Relaxed surfaces of BCo7 (Im-3m)

Miller indices refer to the conventional cell with roughly a = 5.5 Å. A slab's termination, or an adsorbate's site, needn't be the most stable one. Unless it was free, the lattice is the bulk crystal's, which may come from another functional.

A (211) slab (5 B and 35 Co atoms, net moment 63.2 μB), relaxed in r2SCAN with the first 12 atoms held:
40
Lattice="4.7512 0 0 0 7.7586 0 0 0 25.2186" pbc="T T F"
Co 0 1.94 11.489
Co 2.376 1.94 11.489
Co 0 5.819 11.489
Co 2.376 5.819 11.489
Co 0.792 0 12.609
Co 3.167 0 12.609
Co 0.792 3.879 12.609
B 3.167 3.879 12.609
Co 1.584 1.94 13.729
Co 3.959 1.94 13.729
Co 1.584 5.819 13.729
Co 3.959 5.819 13.729
Co 2.032 1.569 7.164
Co 4.413 2.42 7.314
Co 4.46 0.073 8.005
Co 1.911 3.702 8.047
B 4.639 3.899 8.669
Co 2.087 7.597 8.718
Co 3.192 5.591 9.063
Co 3.208 2.052 9.227
Co 0.749 5.769 9.152
Co 0.835 1.752 9.306
Co 1.506 3.863 10.334
Co 3.964 7.713 10.324
Co 3.84 3.892 10.617
B 1.664 0.049 10.695
B 4.671 0.049 14.524
Co 2.495 3.892 14.602
Co 0.078 3.863 14.884
Co 2.371 7.713 14.894
Co 0.749 1.752 15.913
Co 3.127 2.052 15.992
Co 0.834 5.769 16.067
Co 3.143 5.591 16.156
B 1.696 3.899 16.549
Co 4.248 7.597 16.501
Co 1.875 0.073 17.214
Co 4.424 3.702 17.172
Co 1.922 2.42 17.904
Co 4.302 1.569 18.055

A (211) slab (5 B and 35 Co atoms, net moment 63.7 μB), relaxed in r2SCAN with the first 16 atoms held:
40
Lattice="4.7512 0 0 0 7.7586 0 0 0 24.0988" pbc="T T F"
Co 0.792 1.94 10.37
Co 3.167 1.94 10.37
Co 0.792 5.819 10.37
Co 3.167 5.819 10.37
B 1.584 0 11.489
Co 3.959 0 11.489
Co 1.584 3.879 11.489
Co 3.959 3.879 11.489
Co 0 1.94 12.609
Co 2.376 1.94 12.609
Co 0 5.819 12.609
Co 2.376 5.819 12.609
Co 0.792 0 13.729
Co 3.167 0 13.729
Co 0.792 3.879 13.729
B 3.167 3.879 13.729
Co 0.308 0 7.019
Co 2.783 3.879 6.986
B 2.992 0 7.585
Co 0.422 3.879 7.7
Co 1.571 1.77 7.98
Co 3.885 1.947 8.047
Co 3.885 5.812 8.047
Co 1.571 5.989 7.98
Co 4.656 0 9.224
Co 2.371 3.879 9.228
Co 2.245 0 9.498
B 0.088 3.879 9.651
Co 1.508 1.864 14.944
Co 3.902 2.036 14.871
Co 3.902 5.723 14.871
Co 1.508 5.894 14.944
B 4.637 0 15.478
Co 2.517 3.879 15.609
Co 2.672 0 16.152
Co 0.143 3.879 16.217
Co 0.361 1.309 16.892
Co 0.361 6.449 16.892
Co 2.772 2.127 17.052
Co 2.772 5.632 17.052

A (321) slab (7 B and 49 Co atoms, net moment 87.3 μB), relaxed in r2SCAN with the first 20 atoms held:
56
Lattice="4.7512 0 0 -1.5837 11.8515 0 0 0 24.2837" pbc="T T F"
Co 1.584 0.847 10.676
Co 3.959 0.847 10.676
Co 0.792 6.772 10.676
B 3.167 6.772 10.676
Co 1.584 4.656 11.409
Co 3.959 4.656 11.409
Co 0.792 10.582 11.409
Co 3.167 10.582 11.409
B 0 2.54 12.142
Co 2.376 2.54 12.142
Co -0.792 8.465 12.142
Co 1.584 8.465 12.142
Co 0.792 0.423 12.875
Co 3.167 0.423 12.875
Co 0 6.349 12.875
Co 2.376 6.349 12.875
Co 0.792 4.233 13.608
Co 3.167 4.233 13.608
B 0 10.158 13.608
Co 2.376 10.158 13.608
Co 2.735 11.523 6.813
Co 0.23 11.499 6.968
Co -0.891 9.207 7.657
Co 3.972 3.2 8.009
Co 1.507 9.933 8.03
Co 0.949 1.556 8.284
Co 1.4 7.42 8.408
Co 3.236 0.772 8.474
B 1.42 3.566 8.48
Co 3.8 7.112 8.801
Co 0.184 5.086 9.098
Co -0.973 11.087 9.076
Co 2.519 5.204 9.205
B 1.771 10.918 9.721
Co 2.747 2.851 9.842
Co 0.14 9.002 9.813
Co 2.524 8.773 9.97
Co 0.408 2.909 10.232
Co 4.302 2.148 14.033
Co 3.065 7.941 14.441
Co 0.72 8.114 14.375
Co 1.959 2.262 14.502
B 1.434 6.012 14.609
Co 0.658 11.703 15.007
Co 4.603 0.016 15.114
Co -0.585 5.876 15.221
Co -0.677 9.765 15.444
Co 4.057 3.558 15.843
Co 1.788 4.427 15.782
B 3.339 1.596 15.885
Co 1.698 9.673 16.06
Co 1.905 7.014 16.243
Co 0.889 1.685 16.407
Co -0.413 7.786 16.536
Co 3.433 0.064 17.13
Co -0.503 11.282 17.152

A (110) slab (3 B and 21 Co atoms, net moment 38.6 μB), relaxed in r2SCAN with the first 8 atoms held:
24
Lattice="4.7512 0 0 -1.5837 4.4794 0 0 0 23.7183" pbc="T T F"
Co 0.792 1.12 10.889
Co 3.167 1.12 10.889
Co 0 3.36 10.889
Co 2.376 3.36 10.889
Co 0 0 12.829
Co 2.376 0 12.829
Co -0.792 2.24 12.829
B 1.584 2.24 12.829
Co 2.992 1.244 6.902
Co 0.175 3.236 6.902
Co 0.65 0.92 7.363
Co 2.517 3.56 7.363
Co 2.376 0 8.884
Co -0.792 2.24 8.884
Co 1.584 2.24 8.971
B 0 0 9.216
Co 0.831 1.175 14.685
Co 2.337 3.305 14.685
Co 3.206 1.093 14.82
Co -0.038 3.387 14.82
B 0 0 16.318
Co 2.376 0 16.703
Co -0.792 2.24 16.703
Co 1.584 2.24 16.675

A (111) slab (7 B and 49 Co atoms, net moment 87.7 μB), relaxed in r2SCAN with the first 20 atoms held:
56
Lattice="7.7586 0 0 3.8793 6.7192 0 0 0 25.1061" pbc="T T F"
Co 1.94 1.12 10.969
Co 5.819 1.12 10.969
Co 3.879 4.479 10.969
B 7.759 4.479 10.969
Co 3.879 2.24 11.761
Co 7.759 2.24 11.761
Co 5.819 5.599 11.761
Co 9.698 5.599 11.761
B 0 0 12.553
Co 3.879 0 12.553
Co 1.94 3.36 12.553
Co 5.819 3.36 12.553
Co 1.94 1.12 13.345
Co 5.819 1.12 13.345
Co 3.879 4.479 13.345
Co 7.759 4.479 13.345
B 3.879 2.24 14.137
Co 7.759 2.24 14.137
Co 5.819 5.599 14.137
Co 9.698 5.599 14.137
Co 5.176 5.878 7.219
Co 10.342 5.878 7.219
Co 3.879 2.151 7.698
Co 7.759 6.417 7.668
Co 5.967 3.537 7.769
Co 9.55 3.537 7.769
B 7.759 0.254 8.291
Co 1.991 1.144 8.516
Co 5.768 1.144 8.516
Co 3.879 4.276 8.551
Co 7.759 4.467 8.988
Co 7.759 2.147 9.223
Co 5.753 5.633 9.378
Co 9.764 5.633 9.378
B 3.879 2.298 9.707
Co 3.879 0.084 10.065
Co 5.852 3.353 10.173
Co 9.665 3.353 10.173
Co 7.759 0.018 10.412
Co 3.879 6.717 14.633
Co 3.879 0.068 14.928
Co 1.977 3.317 14.948
Co 5.782 3.317 14.948
B 7.759 4.65 15.291
Co 3.879 4.546 15.711
Co 1.837 1.047 15.937
Co 5.921 1.047 15.937
Co 3.879 2.188 16.097
B 7.759 1.367 16.268
Co 6.216 5.427 16.466
Co 9.301 5.427 16.466
Co 7.759 3.271 16.668
Co 3.879 6.269 17.1
Co 3.879 0.25 17.324
Co 2.469 3.512 17.349
Co 5.29 3.512 17.349
